Relaxed structures from a DFT study of these cases:
- a Si dangling bond (backed by two O and one Si) with added F near the interface of SiO2 on Si(111)
- a Si dangling bond (backed by two O and one Si) near the interface of SiO2 on Si(111)

They can include metastable forms and reference structures, such as a clean host or a free molecule. Learned potentials proposed many of the starting structures, and made any amorphous part.

A periodic cell (FH6O85Si182, net moment 1 μB), relaxed in r2SCAN:
274
Lattice="11.5491 0 0 0 13.3358 0 -0.2515 0.7446 30.4363" pbc="T T T"
Si 7.596 0.19 0.635
Si 9.523 3.616 0.552
Si 11.423 0.273 0.678
Si 1.938 3.441 0.728
Si 0.016 6.887 0.72
Si 3.738 6.922 0.727
Si 9.575 10.248 0.651
Si 1.838 10.264 0.699
Si 5.596 10.326 0.68
Si 3.764 0.377 0.764
Si 5.654 3.587 0.8
Si 7.601 6.84 0.83
Si 7.577 9.153 1.329
Si 7.627 2.453 1.379
Si 11.44 2.498 1.427
Si 1.833 12.508 1.415
Si 1.881 5.706 1.475
Si 9.594 5.796 1.473
Si 3.738 9.145 1.503
Si 11.478 9.124 1.469
Si 5.657 12.515 1.492
Si 9.527 12.456 1.454
Si 5.644 5.803 1.565
Si 3.801 2.487 1.737
Si 7.603 9.138 3.732
Si 7.63 2.458 3.771
Si 11.458 2.477 3.806
Si 1.862 5.759 3.839
Si 9.574 5.79 3.83
Si 3.761 9.138 3.848
Si 11.468 9.123 3.821
Si 9.536 12.447 3.803
Si 1.834 12.482 3.791
Si 5.677 12.484 3.845
Si 5.672 5.806 3.897
Si 3.778 2.471 4.027
Si 1.812 1.344 4.643
Si 9.54 1.333 4.564
Si 7.63 4.685 4.591
Si 11.477 4.68 4.639
Si 1.84 7.999 4.597
Si 5.698 8.043 4.614
Si 9.523 8.028 4.578
Si 7.604 11.34 4.58
Si 3.747 11.369 4.619
Si 11.468 11.351 4.589
Si 5.73 1.351 4.658
Si 3.768 4.702 4.713
Si 9.541 1.293 6.919
Si 7.615 11.327 6.942
Si 11.47 11.342 6.949
Si 1.827 1.337 7
Si 5.716 1.34 7.002
Si 3.774 4.696 7.04
Si 7.623 4.69 6.957
Si 11.487 4.68 6.991
Si 1.85 8.006 6.954
Si 5.704 8.032 6.973
Si 9.538 8.033 6.951
Si 3.758 11.357 6.981
Si 9.545 3.527 7.652
Si 11.464 6.918 7.745
Si 1.833 10.226 7.745
Si 3.771 0.242 7.777
Si 7.622 0.198 7.751
Si 11.456 0.21 7.771
Si 1.848 3.563 7.774
Si 5.716 3.572 7.754
Si 3.777 6.921 7.773
Si 7.626 6.919 7.762
Si 5.688 10.249 7.76
Si 9.546 10.248 7.755
Si 9.556 3.076 9.923
Si 3.778 0.274 10.144
Si 1.851 3.575 10.117
Si 5.755 3.585 10.095
Si 3.79 6.893 10.121
Si 0.013 6.997 10.1
Si 7.566 7.034 10.127
Si 1.862 10.237 10.103
Si 5.66 10.259 10.119
Si 9.559 10.251 10.126
Si 7.595 13.449 10.101
Si -0.073 13.485 10.131
F 9.43 4.642 10.687
Si 7.579 2.302 10.876
Si -0.014 2.361 10.891
Si 3.813 2.522 10.888
Si 1.867 5.791 10.924
Si 5.717 5.792 10.923
Si 3.765 9.111 10.891
Si 7.606 9.23 10.937
Si 1.878 12.432 10.892
Si 5.661 12.442 10.945
Si -0.066 9.182 10.965
Si 9.529 12.444 10.97
Si 9.572 6.364 11.088
Si -0.084 2.488 13.233
Si 7.69 2.46 13.224
Si 3.829 2.552 13.236
Si 3.772 9.158 13.231
Si 1.842 12.454 13.238
Si 1.896 5.824 13.285
Si 5.7 5.806 13.282
Si -0.082 9.149 13.347
Si 7.641 9.19 13.305
Si 5.71 12.493 13.312
Si 9.51 12.477 13.347
Si 9.601 5.941 13.37
Si 1.897 1.383 13.847
Si 7.683 4.709 13.923
Si 5.731 1.415 14.018
Si -0.04 4.716 14.025
Si 5.704 8.052 13.968
Si 3.773 11.365 14.042
Si 9.584 1.378 14.124
Si 1.88 8.041 14.071
Si -0.102 11.385 14.086
Si 3.785 4.732 14.194
Si 9.519 8.102 14.234
Si 7.59 11.368 14.218
Si 1.944 1.352 16.132
Si 7.711 4.666 16.244
Si 5.704 8.049 16.285
Si 5.731 1.417 16.361
Si -0.005 4.712 16.376
Si 1.895 8.041 16.424
Si 3.749 11.348 16.39
Si 11.39 11.372 16.443
Si 9.619 1.411 16.517
Si 3.788 4.738 16.641
Si 9.491 7.975 16.609
Si 7.559 11.339 16.645
Si 3.815 13.592 17.037
Si 1.777 10.279 17.117
Si 0.084 13.63 17.076
Si 1.83 3.457 17.161
Si 5.818 3.643 17.156
Si 9.629 3.682 17.244
Si 7.46 6.796 17.174
Si -0.021 6.925 17.188
Si 7.62 13.654 17.185
Si 3.863 7.054 17.326
Si 5.563 10.161 17.301
Si 9.511 10.19 17.361
H 3.773 13.639 18.518
O 0.557 0.464 18.658
O 1.537 3.006 18.741
O 6.919 6.461 18.722
O 7.434 0.56 18.809
O 6.166 3.863 18.765
O 1.656 10.313 18.75
O 9.741 3.91 18.885
O 4.135 7.441 18.933
O 5.238 9.853 18.913
O 9.599 10.002 19.01
Si 0.174 6.816 19.518
Si 1.206 1.645 19.56
Si 6.57 5.162 19.658
H 1.204 5.829 19.915
Si 4.532 8.727 19.877
O 10.248 6.285 20.043
O 0.602 8.282 20.125
O 7.956 11.688 20.093
Si 9.53 4.827 20.219
Si 1.609 9.562 20.172
Si 8.034 13.296 20.168
O 2.545 1.103 20.281
Si 8.899 10.413 20.408
O 9.555 13.785 20.355
O 7.936 4.898 20.48
O 3.136 9.192 20.552
O 0.13 1.93 20.726
O 5.309 5.364 20.665
O 5.532 8.483 21.15
O 7.987 9.251 21.057
O 1.089 10.642 21.245
Si 10.649 0.909 21.444
O 7.213 13.816 21.421
O 10.162 4.177 21.536
O 10.017 10.78 21.494
O 4.776 1.416 21.55
Si 3.177 1.478 21.711
Si -0.125 11.316 22.048
O -0.12 12.928 21.952
O 2.716 2.973 22.147
Si 6.71 9.169 22.053
Si 5.183 5.519 22.273
Si 6.037 0.896 22.403
O 1.371 6.811 22.593
O 6.303 10.643 22.587
O 10.015 1.792 22.653
O 6.63 6.111 22.666
O 3.928 6.449 22.738
Si 10.437 3.354 22.885
O 2.664 13.784 22.86
H 0.586 7.214 22.971
O 5.112 4.115 23.074
O 0.427 3.43 23.281
O 5.573 12.998 23.306
O 6.616 2.026 23.384
Si 1.995 3.397 23.543
O 7.093 8.421 23.46
Si 2.55 6.35 23.608
O 0 10.871 23.581
Si 6.039 11.577 23.877
Si 7.012 6.902 24.008
Si 5.988 3.287 24.146
O 9.682 4.026 24.129
O 2.457 4.819 24.089
Si 2.279 0.712 24.422
O 8.414 6.344 24.627
O 2.362 2.302 24.675
O 0.756 13.612 24.681
O 7.209 4.083 24.809
O 4.824 11.051 24.795
O 7.34 11.751 24.84
O 2.303 10.875 24.949
H 9.869 13.06 24.854
O 5.778 6.614 25.044
O 2.383 7.173 25.003
Si 0.72 10.593 24.986
Si 8.633 4.78 25.066
O 0.571 9.029 25.306
O 5.019 2.846 25.358
O 3.312 13.246 25.37
Si 3.551 11.659 25.584
Si 11.107 13.066 25.628
Si 1.473 7.945 26.092
O 0.031 11.567 26.078
Si 7.544 11.975 26.435
O 9.078 4.67 26.616
Si 5.719 6.262 26.631
O 7.52 13.543 26.821
Si 5.075 3.245 26.924
O 8.946 11.292 26.879
O 10.912 13.993 26.925
O 5.784 4.701 27.033
O 0.352 7.121 26.951
O 7.032 7.023 27.144
O 2.471 8.605 27.186
O 6.371 11.249 27.248
O 3.766 11.429 27.174
O 4.35 6.796 27.267
O 3.613 3.309 27.58
O 5.901 2.115 27.72
O 8.466 2.423 27.797
O 10.919 3.167 27.803
O 10.633 9.363 27.783
Si 7.295 1.347 27.946
O 1.543 1.761 27.903
Si 9.403 3.721 27.888
Si -0.058 1.666 28.029
Si 3.757 8.083 28.021
O 4.902 9.216 28.035
Si 5.027 10.825 27.996
O 9.467 7.042 28.074
Si 10.908 7.774 28.062
Si 9.312 10.265 28.072
O 8.069 9.23 28.236
Si 7.968 7.618 28.28
Si 2.669 2.62 28.681
O 9.199 4.444 29.328
O 9.469 11.101 29.442
O 7.312 14.052 29.432
O 11.06 1.078 29.471
O 0.01 7.595 29.523
O 3.36 7.678 29.521
O 5.078 11.357 29.509
O 3.497 1.561 29.599
O 1.964 3.797 29.568
H 1.601 10.962 29.643
O 7.273 7.206 29.662
H 5.236 4.35 29.755

A periodic cell (FH6O85Si182, charge +1), relaxed in r2SCAN:
274
Lattice="11.5491 0 0 0 13.3358 0 -0.2515 0.7446 30.4363" pbc="T T T"
Si 9.537 3.631 0.535
Si 7.605 0.188 0.605
Si 9.585 10.251 0.637
Si 11.434 0.277 0.66
Si 1.953 3.449 0.7
Si 0.031 6.906 0.701
Si 3.743 6.952 0.688
Si 1.853 10.274 0.699
Si 5.602 10.33 0.678
Si 3.774 0.385 0.751
Si 5.66 3.598 0.766
Si 7.61 6.86 0.811
Si 7.633 2.456 1.331
Si 7.587 9.168 1.329
Si 11.456 2.505 1.396
Si 1.902 5.72 1.435
Si 9.607 5.817 1.442
Si 1.844 12.518 1.409
Si 9.537 12.458 1.429
Si 5.638 5.824 1.506
Si 11.491 9.138 1.466
Si 3.748 9.155 1.513
Si 5.668 12.522 1.48
Si 3.814 2.498 1.717
Si 7.631 2.461 3.719
Si 7.614 9.158 3.733
Si 11.48 2.485 3.769
Si 1.894 5.785 3.793
Si 5.642 5.84 3.83
Si 9.582 5.817 3.79
Si 11.48 9.14 3.819
Si 9.546 12.445 3.773
Si 1.847 12.493 3.786
Si 5.688 12.495 3.835
Si 3.771 9.154 3.858
Si 3.791 2.485 4.008
Si 9.551 1.339 4.503
Si 7.598 4.715 4.455
Si 1.826 1.358 4.632
Si 5.74 1.363 4.646
Si 11.506 4.705 4.552
Si 1.847 8.011 4.601
Si 9.533 8.045 4.574
Si 5.71 8.056 4.615
Si 3.758 11.384 4.621
Si 7.616 11.362 4.588
Si 11.478 11.37 4.592
Si 3.776 4.713 4.705
Si 7.57 4.744 6.792
Si 9.559 1.29 6.855
Si 0.009 4.732 6.893
Si 9.548 8.044 6.949
Si 1.846 1.35 6.992
Si 5.726 1.355 6.993
Si 3.794 4.709 7.043
Si 1.855 8.017 6.962
Si 5.721 8.042 6.98
Si 3.774 11.368 6.984
Si 7.635 11.363 6.959
Si 11.476 11.368 6.957
Si 9.552 3.592 7.196
Si 11.468 0.249 7.777
Si 3.785 0.253 7.784
Si 7.639 0.25 7.769
Si 1.857 3.569 7.782
Si 5.746 3.58 7.756
Si 3.787 6.937 7.78
Si 7.645 6.914 7.759
Si 11.465 6.928 7.759
Si 1.84 10.243 7.751
Si 5.709 10.266 7.771
Si 9.556 10.261 7.766
F 9.364 3.675 8.931
Si 1.865 3.601 10.14
Si 5.755 3.601 10.119
Si -0.046 6.916 10.133
Si 3.793 6.931 10.129
Si 7.631 6.908 10.145
Si 1.837 10.236 10.11
Si 5.715 10.263 10.133
Si 9.562 10.252 10.136
Si 7.654 13.573 10.136
Si 11.445 13.567 10.147
Si 3.788 0.258 10.152
Si 9.555 3.596 10.668
Si 3.814 2.506 10.899
Si 1.88 5.815 10.939
Si 5.697 5.803 10.939
Si 7.641 9.149 10.929
Si 3.774 9.155 10.894
Si 1.844 12.456 10.892
Si 5.718 12.48 10.947
Si -0.015 2.437 10.983
Si 7.583 2.412 11.041
Si 9.576 5.9 11.032
Si -0.082 9.131 10.959
Si 9.533 12.459 10.987
Si 3.768 9.146 13.236
Si 1.836 12.438 13.243
Si -0.056 2.467 13.327
Si 3.821 2.541 13.258
Si 1.888 5.811 13.303
Si 5.693 5.793 13.302
Si -0.092 9.127 13.344
Si 7.643 9.162 13.301
Si 5.713 12.479 13.322
Si 7.632 2.436 13.369
Si 9.589 5.862 13.358
Si 9.508 12.474 13.366
Si 1.915 1.35 13.903
Si 7.661 4.696 13.992
Si 5.699 8.041 13.979
Si 3.771 11.35 14.041
Si 5.68 1.377 14.099
Si -0.038 4.702 14.077
Si 1.872 8.031 14.078
Si -0.111 11.366 14.094
Si 9.577 1.366 14.176
Si 3.776 4.722 14.219
Si 9.515 8.045 14.205
Si 7.591 11.347 14.223
Si 1.946 1.331 16.184
Si 7.696 4.654 16.299
Si 5.697 8.037 16.297
Si 5.693 1.396 16.433
Si -0.009 4.711 16.42
Si 1.886 8.031 16.432
Si 3.743 11.333 16.39
Si 11.381 11.358 16.454
Si 9.608 1.397 16.564
Si 9.482 7.951 16.586
Si 3.779 4.73 16.67
Si 7.554 11.326 16.654
Si 1.772 10.268 17.121
Si 0.072 13.613 17.109
Si 3.794 13.553 17.105
Si 1.823 3.447 17.192
Si 5.803 3.632 17.2
Si 7.452 6.79 17.198
Si -0.031 6.929 17.208
Si 7.602 13.641 17.213
Si 9.623 3.674 17.279
Si 3.854 7.049 17.341
Si 5.557 10.15 17.307
Si 9.503 10.163 17.354
H 3.74 13.546 18.584
O 6.913 6.471 18.746
O 0.545 13.785 18.687
O 7.408 0.547 18.833
O 1.524 2.998 18.765
O 6.163 3.864 18.8
O 1.661 10.309 18.751
O 9.739 3.912 18.914
O 4.125 7.444 18.942
O 5.23 9.852 18.916
O 9.588 9.942 18.997
Si 0.167 6.834 19.541
Si 1.193 1.636 19.587
Si 6.569 5.17 19.685
H 1.202 5.846 19.922
Si 4.527 8.729 19.889
O 10.241 6.297 20.056
O 0.593 8.3 20.142
O 7.98 11.666 20.054
Si 9.529 4.837 20.244
Si 1.609 9.575 20.183
Si 8.027 13.271 20.18
O 2.536 1.094 20.295
Si 8.906 10.387 20.397
O 9.537 13.795 20.364
O 7.936 4.906 20.502
O 3.133 9.196 20.562
O 0.114 1.932 20.743
O 5.3 5.375 20.676
O 7.985 9.248 21.069
O 5.53 8.491 21.156
O 1.102 10.671 21.242
O 7.2 13.739 21.447
Si 10.627 0.916 21.46
O 4.779 1.399 21.545
O 10.032 10.767 21.467
O 10.175 4.193 21.555
Si 3.182 1.471 21.719
Si -0.127 11.322 22.045
O -0.143 12.934 21.965
Si 6.705 9.18 22.062
O 2.728 2.969 22.152
Si 5.179 5.529 22.284
Si 6.033 0.882 22.411
O 1.356 6.803 22.588
O 6.294 10.659 22.584
O 9.992 1.805 22.663
O 6.626 6.128 22.667
O 3.919 6.456 22.736
Si 10.442 3.359 22.898
O 2.668 13.78 22.869
H 0.576 7.212 22.969
O 5.114 4.124 23.082
O 0.434 3.401 23.287
O 5.556 13.012 23.346
O 6.632 2.036 23.351
Si 2.003 3.39 23.547
O 7.083 8.438 23.472
Si 2.54 6.348 23.6
O -0.007 10.871 23.575
Si 6.031 11.58 23.884
Si 7.008 6.915 24.011
Si 6.003 3.285 24.133
O 9.703 4.047 24.142
O 2.452 4.819 24.085
Si 2.284 0.714 24.429
O 8.411 6.357 24.628
O 2.378 2.303 24.683
O 0.757 13.621 24.681
O 7.221 4.083 24.798
O 4.824 11.042 24.807
O 7.34 11.748 24.837
H 9.869 13.063 24.837
O 2.3 10.876 24.945
O 5.772 6.621 25.042
O 2.383 7.176 24.991
Si 0.717 10.596 24.978
Si 8.637 4.793 25.063
O 5.045 2.822 25.347
O 0.564 9.031 25.293
O 3.31 13.244 25.381
Si 3.547 11.656 25.587
Si 11.104 13.069 25.616
Si 1.478 7.955 26.074
O 0.028 11.572 26.07
Si 7.552 12 26.424
O 9.076 4.68 26.616
Si 5.718 6.259 26.625
O 7.544 13.574 26.788
O 10.901 0.662 26.914
Si 5.084 3.236 26.907
O 0.368 7.131 26.948
O 8.954 11.319 26.872
O 5.78 4.697 27.018
O 7.039 7.007 27.137
O 2.488 8.63 27.149
O 3.763 11.432 27.179
O 4.355 6.795 27.276
O 6.379 11.305 27.265
O 3.618 3.296 27.555
O 5.908 2.119 27.724
O 8.472 2.438 27.828
O 10.927 3.171 27.797
O 10.64 9.377 27.76
Si 7.305 1.353 27.933
O 1.545 1.755 27.892
Si 9.414 3.734 27.882
Si -0.057 1.667 28.012
Si 10.917 7.791 28.046
Si 3.77 8.11 27.985
O 4.934 9.224 27.987
Si 9.316 10.275 28.048
Si 5.036 10.836 27.985
O 9.478 7.056 28.067
O 8.071 9.241 28.194
Si 7.976 7.629 28.255
Si 2.675 2.614 28.658
O 9.225 4.472 29.318
O 9.474 11.091 29.432
O 7.316 14.027 29.409
O 11.068 1.074 29.457
O 1.979 3.798 29.547
O 0.02 7.626 29.51
O 3.35 7.75 29.492
O 5.067 11.336 29.512
O 3.501 1.56 29.587
O 7.284 7.236 29.646
H 1.625 10.966 29.644
H 5.231 4.354 29.723

A periodic cell (FH6O85Si182, charge +1), relaxed in r2SCAN:
274
Lattice="11.5491 0 0 0 13.3358 0 -0.2515 0.7446 30.4363" pbc="T T T"
Si 9.553 3.635 0.545
Si 7.625 0.207 0.629
Si 9.599 10.271 0.649
Si 11.449 0.292 0.673
Si 1.968 3.458 0.717
Si 0.043 6.908 0.716
Si 3.772 6.945 0.716
Si 1.868 10.283 0.697
Si 5.619 10.342 0.671
Si 3.791 0.395 0.757
Si 5.687 3.607 0.797
Si 7.627 6.862 0.826
Si 7.604 9.177 1.327
Si 7.658 2.47 1.374
Si 11.469 2.516 1.42
Si 1.918 5.728 1.449
Si 1.86 12.528 1.411
Si 9.619 5.818 1.465
Si 11.505 9.147 1.463
Si 3.767 9.164 1.501
Si 5.685 12.532 1.484
Si 9.554 12.481 1.46
Si 5.674 5.823 1.563
Si 3.832 2.507 1.727
Si 7.634 9.169 3.732
Si 7.658 2.479 3.768
Si 11.488 2.503 3.798
Si 1.915 5.795 3.806
Si 9.601 5.816 3.821
Si 3.796 9.166 3.844
Si 11.496 9.151 3.815
Si 1.862 12.505 3.788
Si 5.705 12.508 3.839
Si 9.562 12.488 3.816
Si 5.707 5.829 3.895
Si 3.806 2.495 4.018
Si 1.839 1.369 4.637
Si 9.566 1.378 4.597
Si -0.017 4.721 4.579
Si 7.659 4.702 4.591
Si 1.873 8.03 4.585
Si 5.73 8.067 4.612
Si 9.552 8.055 4.574
Si 3.776 11.395 4.615
Si 7.632 11.374 4.588
Si 11.492 11.38 4.59
Si 5.755 1.375 4.655
Si 3.802 4.725 4.707
Si 0.028 4.756 6.911
Si 1.889 8.046 6.94
Si 9.567 8.056 6.948
Si 11.489 11.374 6.95
Si 1.848 1.365 6.996
Si 5.73 1.364 7.001
Si 9.576 1.375 6.967
Si 3.82 4.722 7.036
Si 7.667 4.721 6.961
Si 5.732 8.063 6.97
Si 3.785 11.386 6.977
Si 7.645 11.373 6.955
Si 9.653 3.641 7.627
Si -0.038 6.965 7.734
Si 1.857 10.262 7.741
Si 11.473 0.246 7.772
Si 3.784 0.266 7.782
Si 7.643 0.257 7.767
Si 1.883 3.594 7.767
Si 5.752 3.584 7.77
Si 3.805 6.949 7.768
Si 7.648 6.943 7.758
Si 5.714 10.28 7.766
Si 9.566 10.271 7.759
Si 9.994 3.863 9.912
Si 1.847 3.605 10.117
Si 5.581 3.592 10.117
Si 3.804 6.916 10.115
Si 7.647 6.92 10.122
Si 0.027 7.025 10.097
Si 5.689 10.219 10.125
Si 1.853 10.264 10.097
Si 9.556 10.264 10.128
Si 7.568 13.461 10.121
Si 11.435 13.565 10.128
Si 3.757 0.256 10.15
F 8.483 3.164 10.429
Si -0.025 2.449 10.908
Si 3.717 2.49 10.925
Si 1.885 5.82 10.923
Si 5.711 5.795 10.934
Si 9.664 5.957 10.885
Si 3.756 9.13 10.89
Si 7.635 9.149 10.928
Si 1.826 12.464 10.896
Si -0.06 9.199 10.957
Si 5.643 12.41 10.961
Si 9.513 12.468 10.986
Si 7.18 2.202 11.083
Si 9.591 5.812 13.232
Si 3.752 9.134 13.23
Si 1.812 12.428 13.243
Si 3.772 2.529 13.272
Si 11.437 2.483 13.253
Si 1.876 5.808 13.287
Si 5.674 5.786 13.29
Si -0.102 9.121 13.335
Si 7.631 9.15 13.291
Si 5.682 12.452 13.331
Si 7.585 2.41 13.358
Si 9.486 12.459 13.359
Si 1.846 1.348 13.874
Si 7.651 4.684 13.933
Si -0.054 4.696 14.044
Si 5.685 8.033 13.97
Si 3.74 11.333 14.048
Si 5.631 1.353 14.103
Si 9.549 1.354 14.139
Si 1.858 8.023 14.075
Si 9.503 7.994 14.14
Si 11.416 11.354 14.096
Si 3.756 4.717 14.212
Si 7.573 11.332 14.221
Si 1.901 1.33 16.157
Si 7.684 4.643 16.254
Si 5.681 8.03 16.287
Si 5.667 1.384 16.437
Si -0.031 4.704 16.392
Si 1.87 8.022 16.431
Si 3.72 11.32 16.393
Si 9.583 1.394 16.535
Si 9.47 7.927 16.535
Si 11.36 11.349 16.454
Si 7.536 11.315 16.649
Si 3.758 4.723 16.659
Si 1.75 10.258 17.125
Si 3.752 13.55 17.08
Si 0.045 13.607 17.102
Si 1.797 3.441 17.175
Si 5.787 3.628 17.175
Si 7.44 6.777 17.168
Si -0.05 6.916 17.194
Si 7.585 13.631 17.204
Si 9.604 3.668 17.256
Si 3.841 7.041 17.335
Si 5.541 10.142 17.303
Si 9.482 10.139 17.332
H 3.674 13.556 18.558
O 1.5 2.993 18.749
O 6.917 6.457 18.721
O 0.524 13.785 18.677
O 7.413 0.541 18.825
O 6.154 3.864 18.773
O 1.638 10.303 18.755
O 9.722 3.905 18.891
O 4.128 7.431 18.935
O 5.222 9.842 18.912
O 9.562 9.901 18.973
Si 0.152 6.821 19.528
Si 1.18 1.632 19.578
Si 6.561 5.164 19.668
H 1.192 5.836 19.904
Si 4.523 8.717 19.885
O 10.231 6.28 20.05
O 7.99 11.657 20.037
O 0.58 8.286 20.132
Si 9.517 4.82 20.231
Si 1.599 9.558 20.182
Si 8.028 13.262 20.174
O 2.53 1.098 20.28
Si 8.903 10.368 20.379
O 9.533 13.791 20.368
O 7.924 4.892 20.488
O 3.124 9.176 20.55
O 0.112 1.918 20.745
O 5.3 5.372 20.668
O 7.978 9.239 21.061
O 5.524 8.487 21.155
O 1.106 10.649 21.254
O 10.041 10.742 21.439
O 7.191 13.723 21.439
Si 10.626 0.902 21.465
O 4.775 1.387 21.531
O 10.156 4.167 21.54
Si 3.178 1.469 21.706
Si -0.131 11.302 22.045
O -0.151 12.914 21.964
O 2.735 2.969 22.14
Si 6.703 9.174 22.06
Si 5.183 5.524 22.279
Si 6.026 0.872 22.403
O 1.37 6.822 22.593
O 6.301 10.654 22.585
O 9.999 1.791 22.672
O 6.631 6.122 22.661
O 3.927 6.454 22.74
Si 10.444 3.35 22.892
O 2.66 13.779 22.856
H 0.585 7.219 22.977
O 5.12 4.12 23.078
O 6.622 2.025 23.346
O 0.439 3.405 23.261
O 5.549 13.003 23.339
Si 2.006 3.391 23.535
O 7.087 8.431 23.467
Si 2.548 6.351 23.607
O -0.021 10.851 23.577
Si 6.033 11.577 23.885
Si 7.017 6.907 24.005
Si 6.007 3.28 24.132
O 9.716 4.044 24.14
O 2.452 4.818 24.079
Si 2.283 0.711 24.419
O 8.419 6.349 24.622
O 2.378 2.301 24.67
O 0.757 13.618 24.677
O 7.234 4.071 24.789
O 4.824 11.036 24.803
O 7.341 11.756 24.839
O 2.298 10.878 24.935
H 9.869 13.073 24.859
O 5.787 6.613 25.042
O 2.386 7.169 25.004
Si 0.715 10.591 24.979
Si 8.647 4.787 25.062
O 0.575 9.029 25.309
O 5.051 2.832 25.353
O 3.312 13.242 25.367
Si 3.547 11.653 25.581
Si 11.111 13.072 25.626
Si 1.482 7.947 26.092
O 0.03 11.57 26.069
Si 7.553 11.992 26.43
O 9.084 4.682 26.616
Si 5.734 6.264 26.629
O 7.544 13.562 26.812
O 10.926 0.661 26.928
Si 5.1 3.244 26.915
O 8.953 11.306 26.878
O 5.807 4.701 27.024
O 0.362 7.129 26.958
O 7.043 7.033 27.144
O 2.487 8.609 27.18
O 3.762 11.428 27.172
O 4.366 6.794 27.27
O 6.377 11.283 27.252
O 3.635 3.314 27.568
O 5.92 2.123 27.729
O 8.486 2.437 27.811
O 10.938 3.178 27.797
O 10.643 9.379 27.785
Si 7.317 1.357 27.944
O 1.561 1.77 27.902
Si 9.423 3.735 27.884
Si -0.041 1.677 28.023
Si 3.78 8.094 28.006
O 4.927 9.225 28.011
Si 5.034 10.835 27.985
O 9.477 7.058 28.08
Si 10.918 7.79 28.061
Si 9.322 10.282 28.071
O 8.079 9.248 28.24
Si 7.978 7.635 28.276
Si 2.69 2.629 28.67
O 9.229 4.462 29.326
O 7.338 0.72 29.43
O 9.484 11.121 29.442
O 11.08 1.093 29.47
O 0.025 7.615 29.523
O 3.395 7.707 29.515
O 5.081 11.358 29.506
O 3.519 1.574 29.595
O 1.991 3.809 29.562
H 1.636 10.981 29.641
O 7.285 7.226 29.663
H 5.272 4.373 29.752
